Computed properties of MnPt7 (Cmmm)

MnPt7 was modelled from MnPd7 (Cmmm; itself a constructed crystal) by replacing Pd by Pt.

Method
We optimised the atoms and lattice with plane-wave PBEsol in VASP, keeping the symmetry. We then ran r2SCAN (VASP) on the result. For comparison we relaxed it with the machine-learned potential PET-OMat-S.

Computing times, on virtual CPUs of a shared Intel Xeon server
Method | k-points | One run
PBEsol (VASP) | 7×7×9 | not given
r2SCAN (VASP) | 7×7×9 | not given
PET-OMat-S | n/a | under 1 s on 1 CPU
PBEsol+DMFT (w2dynamics) | 8×8×8 | 9.7 min on 8 CPUs
One run is the wall time to compute the 8-atom cell from scratch, at fixed geometry with those k-points, plus any analysis of its bands, orbitals and charges, which differs between methods. DMFT's k-points and times are for primitive cells, which can have fewer atoms, and one run covers its bands and all the iterations of its loop.

The formation energy's elemental references include antiferromagnetic fcc Mn. The anisotropy is the energy with the spins across an axis, as a mean over such directions, less that with them along it. Here that axis is the orthorhombic axis of 11.08 Å. It is the spin-orbit part alone, with no dipolar or shape energy, for a perfectly ordered crystal at 0 K, from the magnetic force theorem on a finer k-mesh than the one listed (in the first method, 13×13×17). In tests on 17 metals, PBEsol gave the measured sign for 16, but came within a factor of two for only 10. Bulk MnPt7 was computed with parallel spins. At its relaxed geometry under PBEsol, one antiparallel start ends within 15 meV per magnetic atom, so the true order is left open.

Structure
{"space_group": "Cmmm (No. 65)", "abc_angstrom": [5.479, 11.08, 3.893], "angles": [90, 90, 90], "sites": [["Mn", "2a", 0, 0, 0], ["Pt", "2b", 0, 0.5, 0], ["Pt", "4i", 0, 0.2434, 0], ["Pt", "8q", 0.2488, 0.1228, 0.5]]}

Stability
At 0 K, PET-OMat-S finds no imaginary vibration in a supercell of 64 atoms.

Properties
Property | PBEsol | PET-OMat-S | r2SCAN
Formation energy (eV/atom) | −0.156 | −0.187 | n/a
Spin moment per atom (μB) | 0.54 | n/a | 0.64
Volume per atom (Å³) | 14.77 | 15.38 | n/a
Magnetocrystalline anisotropy (positive for an easy axis), in meV/atom | 0.080 | n/a | n/a

It has no band gap in PBEsol, and the states at the Fermi level are mainly Pt d. Dynamical mean-field theory (PBEsol+DMFT in w2dynamics; U = 6 eV and J = 0.76 eV on Mn d) describes the paramagnet at 600 K. Such results depend on U and J. The paramagnet is a metal whose carriers scatter off the localised d electrons of Mn, so no mass enhancement is given. It has unscreened d moments of up to 3.9 μB.